Relaxed structures: Fm-3m ZrC(100) on P-421c Pd4S(001)

5 cells of ZrC(100) on 2 of Pd4S(001), with [031] along [110]; the film is strained by −2.4% and −2.4% in the plane and +1.0% along its normal. The learned potential PET-MAD placed the film on the substrate, for up to three pairs of terminations. DFT then relaxed up to 6 Å on each side of the interface, with the rest of the substrate held and the rest of the film rigid, and the same atoms of each slab alone.

The interface (25 C, 40 Pd, 10 S and 25 Zr atoms), relaxed in r2SCAN+rVV10:
100
Lattice="5.1356 5.1356 0 -5.1356 5.1356 0 0 0 38.4" pbc="T T F"
S -2.555 2.565 6.97
S -2.555 7.701 6.97
Pd -3.708 4.378 7.786
Pd 1.427 4.378 7.786
Pd -1.41 5.886 7.796
Pd 3.725 5.886 7.796
Pd 1.153 1.764 8.628
Pd -1.133 3.361 8.634
Pd 1.153 6.899 8.628
Pd -1.133 8.497 8.634
S 0.001 0.001 9.671
S 0.001 5.137 9.671
Pd -3.3 3.902 10.498
Pd 1.836 3.902 10.498
Pd -1.837 6.362 10.504
Pd 3.299 6.362 10.504
Pd 0.748 1.368 11.518
Pd -0.749 3.766 11.521
Pd 0.748 6.503 11.518
Pd -0.749 8.902 11.521
S -2.568 2.568 12.389
S 2.568 2.568 12.389
Pd -3.76 4.378 13.271
Pd 1.376 4.378 13.271
Pd -1.376 5.893 13.271
Pd 3.76 5.893 13.271
Pd 1.192 1.81 14.307
Pd -1.192 3.325 14.307
Pd 1.192 6.946 14.307
Pd -1.192 8.461 14.307
S 0.132 5.05 15.119
S 5.092 5.162 15.118
Pd -1.737 6.091 15.967
Pd 3.364 6.433 15.994
Pd -3.503 3.869 16.074
Pd 1.899 4.075 16.12
Pd 0.518 1.995 17.159
Pd 0.767 6.356 17.317
Pd -0.832 8.623 17.325
S -2.537 2.696 17.762
S -2.404 6.906 17.912
Pd -0.801 4.144 18.374
Pd -3.874 4.99 18.525
Pd 3.408 5.847 18.639
Pd 1.988 3.588 18.973
Pd 0.16 1.941 20.028
Pd -2.823 3.02 20.049
Pd 0.916 5.707 19.951
Pd -1.867 6.23 20.032
Pd -0.612 8.907 20.029
Zr 2.258 3.088 21.986
Zr -0.811 4.115 21.977
Zr -3.893 5.128 21.999
C 1.235 5.137 22.031
Zr 3.29 6.147 21.973
C 0.218 2.053 22.085
C -2.866 3.08 22.117
C -1.834 6.155 22.107
Zr 0.208 7.201 22.104
C -0.817 9.246 22.091
Zr 0.212 2.055 24.352
Zr -2.858 3.083 24.369
C 2.261 3.089 24.353
C -0.81 4.108 24.355
C -3.895 5.138 24.362
Zr 1.24 5.131 24.365
Zr -1.849 6.159 24.37
C 3.293 6.158 24.354
C 0.213 7.189 24.384
Zr -0.819 9.254 24.369
C 0.213 2.055 26.736
C -2.869 3.082 26.736
Zr 2.267 3.082 26.736
Zr -0.815 4.109 26.736
Zr -3.896 5.136 26.736
C 1.24 5.136 26.736
C -1.842 6.163 26.736
Zr 3.294 6.163 26.736
Zr 0.213 7.191 26.736
C -0.815 9.245 26.736
Zr 0.211 2.056 29.075
Zr -2.871 3.083 29.075
C 2.263 3.082 29.119
C -0.818 4.109 29.119
C -3.9 5.136 29.119
Zr 1.238 5.138 29.075
Zr -1.843 6.165 29.075
C 3.29 6.163 29.119
C 0.209 7.19 29.119
Zr -0.816 9.246 29.075
Zr 2.263 3.081 31.398
Zr -0.818 4.109 31.398
Zr -3.899 5.136 31.398
Zr 3.29 6.163 31.398
Zr 0.209 7.19 31.398
C 0.211 2.054 31.481
C -2.871 3.081 31.481
C 1.238 5.135 31.481
C -1.844 6.162 31.481
C -0.817 9.243 31.481

The strained slab of Fm-3m ZrC(100) alone (25 C and 25 Zr atoms), relaxed in r2SCAN+rVV10:
50
Lattice="5.1356 5.1356 0 -5.1356 5.1356 0 0 0 23.04" pbc="T T F"
C 0.245 2.042 6.813
C -2.836 3.069 6.813
Zr 2.3 3.069 6.841
Zr -0.782 4.096 6.841
Zr -3.863 5.123 6.841
C 1.273 5.123 6.813
C -1.809 6.151 6.813
Zr 3.327 6.151 6.841
Zr 0.246 7.178 6.841
C -0.782 9.232 6.813
C 2.3 3.069 9.131
C -0.782 4.096 9.131
C -3.863 5.124 9.131
C 3.327 6.151 9.131
C 0.246 7.178 9.131
Zr 0.246 2.042 9.155
Zr -2.836 3.069 9.155
Zr 1.273 5.124 9.155
Zr -1.809 6.151 9.155
Zr -0.781 9.232 9.155
C 0.246 2.042 11.52
C -2.836 3.069 11.52
Zr 2.3 3.07 11.52
Zr -0.782 4.097 11.52
Zr -3.863 5.124 11.52
C 1.273 5.124 11.52
C -1.809 6.151 11.52
Zr 3.327 6.151 11.52
Zr 0.246 7.178 11.52
C -0.782 9.232 11.52
Zr 0.244 2.043 13.86
Zr -2.837 3.071 13.86
C 2.296 3.069 13.903
C -0.785 4.096 13.903
C -3.867 5.123 13.903
Zr 1.271 5.125 13.86
Zr -1.81 6.152 13.86
C 3.323 6.15 13.903
C 0.242 7.177 13.903
Zr -0.783 9.233 13.86
Zr 2.296 3.069 16.183
Zr -0.785 4.096 16.183
Zr -3.866 5.123 16.183
Zr 3.323 6.15 16.183
Zr 0.242 7.177 16.183
C 0.244 2.041 16.265
C -2.838 3.068 16.265
C 1.271 5.122 16.265
C -1.811 6.15 16.265
C -0.783 9.231 16.265

The interface (25 C, 40 Pd, 10 S and 25 Zr atoms), relaxed in r2SCAN+rVV10:
100
Lattice="5.1356 5.1356 0 -5.1356 5.1356 0 0 0 38.4" pbc="T T F"
Pd 1.194 1.847 7.057
Pd -1.167 3.285 7.068
Pd 1.194 6.983 7.057
Pd -1.167 8.421 7.068
S -5.121 5.135 7.676
S 0.015 5.135 7.676
Pd -3.365 3.993 8.607
Pd 1.77 3.993 8.607
Pd -1.754 6.26 8.595
Pd 3.381 6.26 8.595
Pd 0.793 1.371 9.701
Pd -0.778 3.753 9.711
Pd 0.793 6.507 9.701
Pd -0.778 8.888 9.711
S -2.567 2.567 10.575
S -2.567 7.703 10.575
Pd -3.752 4.374 11.444
Pd 1.383 4.374 11.444
Pd -1.373 5.902 11.441
Pd 3.763 5.902 11.441
Pd 1.192 1.81 12.474
Pd -1.192 3.325 12.474
Pd 1.192 6.946 12.474
Pd -1.192 8.461 12.474
S 0 0 13.357
S 0 5.136 13.357
Pd -3.325 3.944 14.239
Pd 1.81 3.944 14.239
Pd -1.811 6.328 14.239
Pd 3.325 6.328 14.239
Pd 0.775 1.376 15.217
Pd -0.754 8.912 15.218
Pd 0.722 6.477 15.295
Pd -0.756 3.806 15.429
S -2.612 2.614 16.08
S -2.45 7.558 16.179
Pd 1.52 4.345 17.036
Pd -3.679 4.425 17.043
Pd 3.784 6.013 16.977
Pd -1.28 5.844 17.375
Pd 1.136 1.849 17.948
Pd -1.089 8.511 17.913
Pd 1.39 6.984 18.008
Pd -1.215 3.338 18.513
S 5.018 5.24 18.767
S 0.433 4.915 19.005
Pd -3.305 4.709 19.817
Pd 2.181 3.282 19.934
Pd 3.213 6.119 19.901
Pd -0.4 6.972 19.981
Zr 0.023 2.007 21.885
C -4.06 5.046 21.907
Zr 1.02 5.074 21.897
Zr -0.984 9.176 21.91
C 2.059 3.021 21.985
C -1.03 4.022 21.977
Zr -2.046 6.074 21.985
C 3.104 6.087 21.98
C 0.01 7.113 22.009
Zr 2.098 8.124 21.951
C 0.025 1.971 24.239
Zr 2.07 3.012 24.262
Zr -1.001 4.029 24.287
Zr -4.088 5.058 24.274
C 1.046 5.057 24.27
C -2.039 6.083 24.278
Zr 3.108 6.079 24.262
Zr 0.024 7.112 24.276
C 2.076 8.136 24.267
C -0.999 9.172 24.253
Zr 0.022 1.976 26.64
C 2.076 3.003 26.64
C -1.005 4.031 26.64
C -4.087 5.058 26.64
Zr 1.049 5.058 26.64
Zr -2.032 6.085 26.64
C 3.103 6.085 26.64
C 0.022 7.112 26.64
Zr 2.076 8.139 26.64
Zr -1.005 9.166 26.64
C 0.018 1.976 29.023
Zr 2.075 3.005 28.98
Zr -1.007 4.032 28.98
Zr -4.088 5.059 28.98
C 1.045 5.057 29.023
C -2.036 6.084 29.023
Zr 3.102 6.086 28.98
Zr 0.02 7.113 28.98
C 2.073 8.139 29.023
C -1.009 9.166 29.023
Zr 0.019 1.976 31.302
Zr 1.046 5.057 31.302
Zr -2.036 6.084 31.302
Zr 2.073 8.138 31.302
Zr -1.009 9.165 31.302
C 2.074 3.002 31.385
C -1.007 4.029 31.385
C -4.088 5.056 31.385
C 3.101 6.083 31.385
C 0.02 7.111 31.385

The interface (25 C, 40 Pd, 10 S and 25 Zr atoms), relaxed in r2SCAN+rVV10:
100
Lattice="5.1356 5.1356 0 -5.1356 5.1356 0 0 0 38.4" pbc="T T F"
Pd -3.709 4.351 7.112
Pd 1.426 4.351 7.112
Pd -1.427 5.913 7.114
Pd 3.708 5.913 7.114
Pd 1.223 1.835 7.969
Pd -1.226 3.294 7.968
Pd 1.223 6.971 7.969
Pd -1.226 8.429 7.968
S 0 5.132 8.749
S 0 10.268 8.749
Pd -3.314 3.913 9.771
Pd 1.822 3.913 9.771
Pd -1.819 6.353 9.771
Pd 3.316 6.353 9.771
Pd 0.754 1.359 10.781
Pd -0.753 3.774 10.783
Pd 0.754 6.495 10.781
Pd -0.753 8.91 10.783
S -2.567 2.567 11.656
S -2.567 7.702 11.656
Pd -3.76 4.378 12.527
Pd 1.376 4.378 12.527
Pd -1.376 5.893 12.527
Pd 3.76 5.893 12.527
Pd 1.192 1.81 13.563
Pd -1.192 3.325 13.563
Pd 1.192 6.946 13.563
Pd -1.192 8.461 13.563
S 0 0 14.445
S 0 5.136 14.445
Pd -1.813 6.299 15.177
Pd 1.775 3.96 15.323
Pd -3.318 3.919 15.367
Pd 3.306 6.331 15.355
Pd -0.739 3.613 16.331
Pd -0.765 8.916 16.338
Pd 0.693 1.165 16.529
Pd 0.75 6.491 16.551
S -2.553 7.597 16.928
S -2.623 2.635 17.277
Pd -1.564 5.768 17.847
Pd 1.16 3.475 18.281
Pd -3.973 4.133 18.347
Pd 3.057 5.767 18.266
Pd -1.378 8.317 19.054
S -0.357 4.653 19.373
Pd 0.727 6.757 19.76
Pd -1.993 2.989 19.854
Pd -3.09 6.262 19.951
S 4.503 5.131 20.088
Zr 0.262 2.022 21.905
C -1.801 2.981 21.949
Zr -3.835 4.01 21.86
C 4.363 5.029 21.887
Zr -0.773 5.061 21.869
Zr 2.299 6.04 21.92
C 0.268 7.093 21.865
Zr -1.853 8.114 21.87
C 1.296 4.014 21.991
C -2.838 6.082 21.987
C 0.245 1.964 24.226
Zr -1.801 2.996 24.236
C -3.864 4.017 24.203
Zr 4.368 5.042 24.24
Zr -2.827 6.072 24.238
C 2.312 6.074 24.218
Zr 0.248 7.102 24.235
C -1.787 8.127 24.22
Zr 1.272 4.025 24.262
C -0.773 5.05 24.254
Zr 0.254 1.966 26.609
C -1.801 2.993 26.609
Zr -3.855 4.021 26.609
C 1.281 4.021 26.609
Zr -0.773 5.048 26.609
C 4.362 5.048 26.609
C -2.828 6.075 26.609
Zr 2.308 6.075 26.609
C 0.254 7.102 26.609
Zr -1.801 8.129 26.609
Zr -1.799 2.992 28.948
Zr 1.282 4.019 28.948
Zr 4.363 5.046 28.948
Zr -2.827 6.073 28.948
Zr 0.255 7.1 28.948
C 0.253 1.962 28.991
C -3.855 4.017 28.991
C -0.774 5.044 28.991
C 2.307 6.071 28.991
C -1.801 8.125 28.991
Zr 0.253 1.963 31.271
Zr -3.856 4.017 31.271
Zr -0.774 5.044 31.271
Zr 2.307 6.071 31.271
Zr -1.801 8.126 31.271
C -1.802 2.991 31.353
C 1.28 4.019 31.353
C 4.361 5.046 31.353
C -2.829 6.073 31.353
C 0.252 7.1 31.353
